Crystal record: Ga5As3Se3 (Pmm2)

This crystal was built from Ga5P3Se3 (Pmm2; itself a constructed crystal) by replacing P by As.

How was it computed?
Structure relaxed by r2SCAN in our DFT code. Also run on that structure: the hybrid HSE06 (VASP).

Computing times, on virtual CPUs of a shared AMD EPYC server
Method | k-points | One run
r2SCAN (our DFT code) | 7×2×5 | 2 min on 1 CPU
GLLB-SC (GPAW) | 7×2×5 | not given
HLE17 (VASP) | 7×2×5 | not given
HSE06 (VASP) | 4×1×3 | not given
DD-r2SCANH (our DFT code) | 4×1×3 | 2 min on 1 CPU
One run is the wall time to compute the 11-atom cell from scratch, at fixed geometry with those k-points, plus any analysis of its bands, orbitals and charges, which differs between methods. One run of DD-r2SCANH (our DFT code) leaves out the run for its permittivity.

For the thermal conductivity, force constants were fitted to randomly displaced supercells, with k-meshes of their own, for the phonons' Boltzmann equation with three-phonon, four-phonon and isotope scattering. The crystal is perfect, ordered and at its 0 K volume, and conduction and scattering by electrons are left out. With r2SCAN or PBEsol, half of about 90 measured crystals came within a fifth and nine in ten within a factor of 2, not counting the softest and most anharmonic, for which no value is given. A learned potential lacks long-range dipole forces, and is typically 10 to 25% from DFT.

Where are the atoms?
{"space_group": "Pmm2 (No. 25)", "abc_angstrom": [3.952, 11.838, 5.654], "angles": [90, 90, 90], "sites": [["As", "1c", 0.5, 0, 0.7537], ["As", "2g", 0, 0.1713, 0.2507], ["Ga", "1a", 0, 0, 0.0072], ["Ga", "2g", 0, 0.3409, 0.9995], ["Ga", "2h", 0.5, 0.1686, 0.5038], ["Se", "1b", 0, 0.5, 0.2462], ["Se", "2h", 0.5, 0.3429, 0.7326]]}

What does the calculation predict?
Property | r2SCAN | HSE06
Band gap (eV) | 0.91 | 1.45
Formation energy (eV/atom) | −0.564 | n/a
Volume per atom (Å³) | 24.05 | n/a
Mean lattice thermal conductivity at 300 K (W/(m K)) | 10.1 | n/a

In r2SCAN the gap is direct; the valence edge is mainly Se p; the conduction edge is mainly Ga s and Se p. The machine-learned potential PET-OMAD-S disagrees on the mean lattice thermal conductivity at 300 K, giving 5.5 W/(m K). LDA in the program GPAW disagrees on the band gap, giving 0.28 eV.

What is known of its stability?
At 0 K, r2SCAN finds no imaginary vibration at the zone centre.